Relaxed surfaces of MgPdO3 (C2/m)

Miller indices refer to the conventional cell with roughly a = 5.2 Å, b = 9.0 Å, c = 4.9 Å, beta = 109.5°. A slab's termination, or an adsorbate's site, needn't be the most stable one. Unless it was free, the lattice is the bulk crystal's, which may come from another functional.

A (001) slab (12 Mg, 36 O and 12 Pd atoms), relaxed in r2SCAN+rVV10:
60
Lattice="5.2464 0 0 0 8.8063 0 0 0 28.871" pbc="T T F"
Mg 0.867 0 7.523
O 4.442 0 8.536
O 1.693 1.417 8.502
O 4.337 2.85 8.511
O 1.866 4.403 8.466
O 4.337 5.956 8.511
O 1.693 7.39 8.502
Mg 5.241 4.403 9.38
Pd 2.629 2.925 9.525
Pd 2.629 5.881 9.525
Pd 5.235 1.507 9.637
Pd 5.235 7.299 9.637
Mg 2.583 0 9.731
O 0.919 3.012 10.584
O 3.36 4.403 10.603
O 0.919 5.794 10.584
O 3.559 1.466 10.679
O 3.559 7.34 10.679
O 0.76 0 10.751
Mg 4.384 0 12.043
Mg 1.68 4.403 11.968
O 2.702 0 13.346
O 0.079 4.403 13.337
O 5.131 1.431 13.387
O 2.498 2.965 13.367
O 2.498 5.841 13.367
O 5.131 7.375 13.387
Pd 3.431 1.497 14.436
Pd 0.812 2.906 14.435
Mg 3.431 4.403 14.41
Pd 0.812 5.9 14.435
Pd 3.431 7.309 14.436
Mg 0.811 0 14.461
O 4.164 0 15.534
O 1.744 1.438 15.504
O 4.358 2.972 15.484
O 1.541 4.403 15.525
O 4.358 5.834 15.484
O 1.744 7.368 15.504
Mg 5.105 4.403 16.828
Mg 2.562 0 16.903
O 3.483 4.403 18.12
O 0.684 2.937 18.192
O 0.684 5.869 18.192
O 0.883 0 18.268
O 3.324 1.391 18.287
O 3.324 7.415 18.287
Mg 1.66 4.403 19.14
Pd 4.254 2.896 19.234
Pd 4.254 5.911 19.234
Pd 1.614 1.478 19.346
Pd 1.614 7.329 19.346
Mg 4.249 0 19.491
O 5.047 4.403 20.335
O 2.377 0 20.405
O 5.152 1.553 20.36
O 2.55 2.987 20.369
O 2.55 5.82 20.369
O 5.152 7.253 20.36
Mg 3.375 4.403 21.348

A (001) slab (6 Mg, 18 O and 6 Pd atoms), relaxed in r2SCAN+rVV10 with the first 10 atoms held:
30
Lattice="5.1253 0 0 -2.4402 4.5071 0 0 0 27.5387" pbc="T T F"
O 3.831 0.631 12.045
O 1.382 2.32 12.01
O -1.269 3.67 12.045
Mg 0.414 0.696 13.103
Pd 3.044 2.183 13.103
Pd 0.471 3.716 13.103
O 2.123 0.76 14.162
O -0.342 2.229 14.162
O 2.132 3.579 14.196
Mg 1.293 2.17 15.528
O 2.198 0.656 7.235
O -0.469 2.245 7.235
O 2.302 3.863 7.26
Mg 1.334 2.239 8.122
Pd 3.852 0.779 8.262
Pd -1.149 3.759 8.262
O 3.032 2.331 9.309
O 0.607 3.776 9.309
O 0.401 0.673 9.368
Mg 2.215 3.718 10.616
O 0.492 0.826 16.946
O 2.952 2.153 16.946
O 0.488 3.621 16.946
Pd 2.175 0.694 18.024
Pd -0.425 2.243 18.024
Mg 2.217 3.721 17.951
O 3.909 0.729 19.156
O 1.289 2.164 19.174
O -1.22 3.785 19.156
Mg 0.426 0.715 20.159
